Relaxed surfaces of Y2PdAs2 (P63mc)

Miller indices refer to the conventional cell with roughly a = 4.3 Å, c = 13.9 Å. A slab's termination, or an adsorbate's site, needn't be the most stable one. Unless it was free, the lattice is the bulk crystal's, which may come from another functional.

A (11-28) slab (32 As, 16 Pd and 32 Y atoms), relaxed in r2SCAN with the first 40 atoms held:
80
Lattice="7.3758 0 0 0 22.0595 0 0 0 25.0112" pbc="T T F"
Pd 0 2.253 10.356
Y 6.147 10.558 10.395
Pd 0 13.283 10.356
Y 1.229 21.587 10.395
As 0 7.911 10.53
As 0 18.941 10.53
As 2.459 2.451 10.597
Y 1.229 5.2 10.587
As 4.917 13.481 10.597
Y 6.147 16.23 10.587
Pd 3.688 0.609 11.709
Y 2.459 8.914 11.748
Pd 3.688 11.638 11.709
Y 4.917 19.943 11.748
As 6.147 0.807 11.95
Y 4.917 3.556 11.939
As 3.688 6.267 11.883
As 1.229 11.837 11.95
Y 2.459 14.586 11.939
As 3.688 17.296 11.883
Y 6.147 7.269 13.101
Pd 0 9.994 13.062
Y 1.229 18.299 13.101
Pd 0 21.024 13.062
As 0 4.623 13.236
As 0 15.652 13.236
Y 1.229 1.912 13.292
As 4.917 10.192 13.302
Y 6.147 12.942 13.292
As 2.459 21.222 13.302
Pd 3.688 8.35 14.415
Pd 3.688 19.38 14.415
Y 2.459 5.625 14.454
Y 4.917 16.655 14.454
Y 4.917 0.268 14.645
As 3.688 2.978 14.589
Y 2.459 11.297 14.645
As 3.688 14.008 14.589
As 1.229 8.548 14.655
As 6.147 19.578 14.655
As 2.497 5.9 7.736
As 4.878 16.93 7.736
Y 0.966 2.851 7.848
Y 6.41 13.881 7.848
As 7.26 0.144 7.856
As 0.115 11.174 7.856
Pd 0.074 5.611 8.054
Y 1.37 8.522 8.115
Pd 7.301 16.64 8.054
Y 6.006 19.552 8.115
Pd 3.457 3.831 8.826
Pd 3.918 14.861 8.826
Y 4.907 1.112 9.125
As 5.94 4.004 9.132
Y 2.469 12.141 9.125
As 1.436 15.034 9.132
As 3.725 9.5 9.177
As 3.651 20.53 9.177
Y 4.773 6.74 9.29
Y 2.602 17.769 9.29
Y 6.288 4.123 15.825
Y 1.088 15.153 15.825
As 7.329 1.396 15.885
Y 6.113 9.823 15.891
As 0.047 12.426 15.885
Y 1.263 20.853 15.891
As 5.142 6.921 15.971
As 2.234 17.95 15.971
Pd 0.238 6.972 16.215
Pd 7.137 18.001 16.215
Y 2.3 2.361 16.968
Pd 3.608 5.298 16.984
Y 5.076 13.391 16.968
Pd 3.768 16.327 16.984
Y 2.798 8.137 17.134
Y 4.578 19.166 17.134
As 3.823 10.803 17.254
As 3.552 21.833 17.254
As 1.199 4.978 17.364
As 6.176 16.008 17.364

A (11-28) slab (32 As, 16 Pd and 32 Y atoms), relaxed in r2SCAN with the first 30 atoms held:
80
Lattice="7.3758 0 0 0 22.0595 0 0 0 26.1234" pbc="T T F"
Y 4.917 4.46 11.748
Pd 3.688 7.185 11.709
Y 2.459 15.49 11.748
Pd 3.688 18.215 11.709
As 3.688 1.813 11.883
As 6.147 7.383 11.95
Y 4.917 10.132 11.939
As 3.688 12.843 11.883
As 1.229 18.413 11.95
Y 2.459 21.162 11.939
Y 1.229 2.816 13.101
Pd 0 5.541 13.062
Y 6.147 13.846 13.101
Pd 0 16.571 13.062
As 0 0.169 13.236
As 0 11.199 13.236
As 2.459 5.739 13.302
Y 1.229 8.488 13.292
As 4.917 16.769 13.302
Y 6.147 19.518 13.292
Pd 3.688 3.897 14.415
Pd 3.688 14.927 14.415
Y 4.917 1.172 14.454
Y 2.459 12.202 14.454
Y 4.917 6.844 14.645
As 3.688 9.555 14.589
Y 2.459 17.874 14.645
As 3.688 20.585 14.589
As 6.147 4.095 14.655
As 1.229 15.125 14.655
As 5.039 1.356 7.676
As 7.262 6.739 7.74
As 0.133 17.716 7.751
Y 0.961 9.459 7.931
As 2.27 12.388 7.883
Y 6.495 20.542 7.881
Y 6.016 4.117 8.031
Y 1.36 15.082 8.104
Pd 0.059 1.534 8.456
Pd 3.928 21.485 8.847
Pd 3.575 10.458 8.899
As 1.46 21.6 9.009
As 6.078 10.707 9.083
Y 2.398 18.732 9.124
Y 2.753 2.308 9.228
As 3.699 5.086 9.173
Y 5.009 7.752 9.152
As 3.697 16.071 9.16
Y 4.697 13.301 9.289
Y 1.206 6.126 10.244
Y 6.175 17.166 10.234
As 0.093 3.396 10.394
As 2.459 8.955 10.469
Y 1.174 11.854 10.544
As 7.277 14.47 10.45
As 4.946 19.97 10.473
Pd 0.069 20.112 10.541
Pd 7.345 9.077 10.569
Y 6.073 0.73 10.677
Y 6.296 10.684 15.833
Y 1.171 21.769 15.777
Y 1.28 5.343 15.893
As 7.338 7.957 15.879
Y 6.094 16.383 15.901
As 0.039 18.985 15.931
As 2.285 2.458 15.994
As 5.133 13.485 15.971
Pd 7.164 2.455 16.155
Pd 0.23 13.53 16.194
Pd 3.832 0.751 16.939
Y 2.306 8.915 16.972
Pd 3.618 11.826 16.958
Y 4.95 19.928 17.021
Y 2.78 14.669 17.138
Y 4.622 3.64 17.167
As 3.57 6.327 17.251
As 3.783 17.337 17.264
As 1.205 11.549 17.365
As 6.183 0.754 17.69
Pd 0.028 20.643 17.955

A (10-13) slab (32 As, 16 Pd and 32 Y atoms), relaxed in r2SCAN with the first 36 atoms held:
80
Lattice="8.5169 0 0 2.1292 17.8571 0 0 0 26.8792" pbc="T T F"
Y 2.129 4.647 11.435
Y 6.388 4.647 11.435
As 4.258 11.068 11.805
As 8.517 11.068 11.805
Y 2.129 13.194 11.917
Y 6.388 13.194 11.917
As 4.258 15.274 11.992
As 8.517 15.274 11.992
Y 2.129 17.274 12.005
Y 6.388 17.274 12.005
As 2.129 1.758 12.287
As 6.388 1.758 12.287
Y 4.258 7.965 12.487
Y 8.517 7.965 12.487
Pd 2.129 10.061 12.576
Pd 6.388 10.061 12.576
As 4.258 5.203 13.44
As 8.517 5.203 13.44
Pd 4.258 17.847 14.024
Pd 8.517 17.847 14.024
Y 4.258 2.362 14.329
Y 8.517 2.362 14.329
As 2.129 8.783 14.699
As 6.388 8.783 14.699
Y 4.258 10.909 14.812
Y 8.517 10.909 14.812
As 2.129 12.989 14.887
As 6.388 12.989 14.887
Y 4.258 14.989 14.9
Y 8.517 14.989 14.9
As 2.129 17.331 15.182
As 6.388 17.331 15.182
Y 2.129 5.68 15.382
Y 6.388 5.68 15.382
Pd 4.258 7.776 15.471
Pd 8.517 7.776 15.471
As 8.521 9.356 7.809
Pd 2.121 4.66 8.595
Pd 6.397 4.682 8.61
Y 4.248 6.59 8.813
Y 8.524 6.828 8.774
As 8.515 3.629 8.914
As 2.163 13.414 8.946
As 6.355 13.414 8.945
As 4.26 3.706 9.03
Y 8.513 15.381 9.143
As 2.129 17.417 9.081
As 6.388 17.437 9.079
Y 4.261 15.345 9.158
Y 2.109 1.514 9.26
Y 6.408 1.525 9.258
Y 1.94 10.367 9.555
Y 6.58 10.364 9.555
Pd 4.26 12.223 9.627
Pd 8.518 12.461 9.743
As 2.182 7.481 10.543
As 6.333 7.475 10.532
Pd 4.258 2.515 11.233
Pd 8.517 2.543 11.231
As 2.071 2.924 16.301
As 6.446 2.923 16.298
Pd 6.388 15.77 17.09
Pd 2.13 16.007 17.235
Y 2.328 0.078 17.264
Y 6.19 0.078 17.262
Y 2.145 8.912 17.563
Y 6.371 8.907 17.561
As 4.261 6.55 17.656
As 8.517 6.609 17.659
Y 2.127 12.91 17.695
Y 6.391 12.869 17.71
As 4.257 10.823 17.787
As 8.519 10.811 17.782
As 4.23 14.853 17.895
As 8.546 14.854 17.893
Y 4.26 3.58 18.017
Y 8.514 3.836 17.963
Pd 2.123 5.915 18.456
Pd 6.398 5.912 18.463
As 4.26 1.075 19.037

A (10-10) slab (12 As, 6 Pd and 12 Y atoms), relaxed in r2SCAN with the first 10 atoms held:
30
Lattice="4.2584 0 0 0 14.0168 0 0 0 27.5931" pbc="T T F"
As 2.129 2.024 12.567
Y 2.129 7.02 12.567
Y 2.129 10.771 12.567
Pd 0 1.712 13.797
As 0 5.441 13.797
Pd 0 8.72 13.797
As 0 12.45 13.797
Y 2.129 0.011 15.026
Y 2.129 3.763 15.026
As 2.129 9.032 15.026
As 2.129 8.913 7.7
Y 0 7.125 8.87
Y 0 10.64 8.932
As 2.129 12.502 9.986
As 2.129 5.407 10.099
Pd 2.129 1.229 10.208
Pd 2.129 8.729 10.201
Y 0 3.841 11.392
As 0 9.045 11.387
Y 0 13.871 11.379
As 0 2.037 16.206
Y 0 6.862 16.214
Y 0 10.85 16.201
Pd 2.129 1.72 17.392
Pd 2.129 8.238 17.385
As 2.129 12.415 17.494
As 2.129 5.494 17.607
Y 0 0.117 18.723
Y 0 3.632 18.661
As 2.129 1.905 19.893

A (10-12) slab (32 As, 16 Pd and 32 Y atoms), relaxed in r2SCAN with the first 32 atoms held:
80
Lattice="8.5169 0 0 0 15.839 0 0 0 28.3546" pbc="T T F"
As 2.129 7.421 11.851
As 6.388 7.421 11.851
Y 0 5.067 12.002
Y 4.258 5.067 12.002
As 2.129 3.098 12.355
As 6.388 3.098 12.355
As 0 11.018 12.355
As 4.258 11.018 12.355
Y 0 1.04 12.661
Y 4.258 1.04 12.661
As 2.129 14.768 12.939
As 6.388 14.768 12.939
Y 0 8.387 13.749
Y 4.258 8.387 13.749
Pd 2.129 6 13.881
Pd 6.388 6 13.881
Pd 0 13.919 13.881
Pd 4.258 13.919 13.881
Y 2.129 11.842 14.177
Y 6.388 11.842 14.177
As 0 5.703 15.115
As 4.258 5.703 15.115
Y 2.129 3.35 15.265
Y 6.388 3.35 15.265
As 0 1.381 15.618
As 4.258 1.381 15.618
As 2.129 9.3 15.618
As 6.388 9.3 15.618
Y 2.129 15.162 15.924
Y 6.388 15.162 15.924
As 0 13.05 16.202
As 4.258 13.05 16.202
Y 2.129 15.19 8.158
As 4.26 8.912 8.505
As 8.516 8.912 8.505
Y 2.129 6.833 8.911
Y 6.388 6.835 8.923
As 2.129 12.71 9.033
As 4.281 4.744 9.106
As 8.494 4.744 9.106
As 6.388 12.993 9.315
As 0.029 0.713 9.489
As 4.229 0.713 9.489
Y 2.129 2.906 9.511
Y 6.388 2.72 9.555
Y 2.129 10.199 10.219
Y 6.388 10.348 10.191
Pd 6.388 15.491 10.484
Pd 2.129 0.178 10.837
Pd 4.261 8.035 10.811
Pd 8.515 8.035 10.811
Y 0.079 13.559 10.854
Y 4.179 13.559 10.854
Y 6.388 6.757 16.944
Y 2.129 6.738 17.047
Pd 0.063 4.234 17.161
Pd 4.196 4.234 17.161
Pd 2.129 12.313 17.236
Pd 6.388 12.278 17.293
Y 0.013 10.193 17.351
Y 4.246 10.193 17.351
As 6.388 3.921 18.327
Y 4.278 1.508 18.437
Y 8.497 1.508 18.437
As 2.129 4.123 18.664
As 0.034 7.7 18.882
As 4.225 7.7 18.882
As 2.129 15.538 19.026
As 6.388 15.539 19.054
Y 0.002 13.433 19.171
Y 4.256 13.433 19.171
As 6.388 11.401 19.706
As 2.129 11.578 19.675
Y 4.491 5.15 19.963
Y 8.284 5.15 19.963
Pd 0.048 10.304 20.035
Pd 4.211 10.304 20.035
Pd 2.129 2.126 20.098
Pd 6.388 2.275 20.175
Y 6.388 8.478 20.455
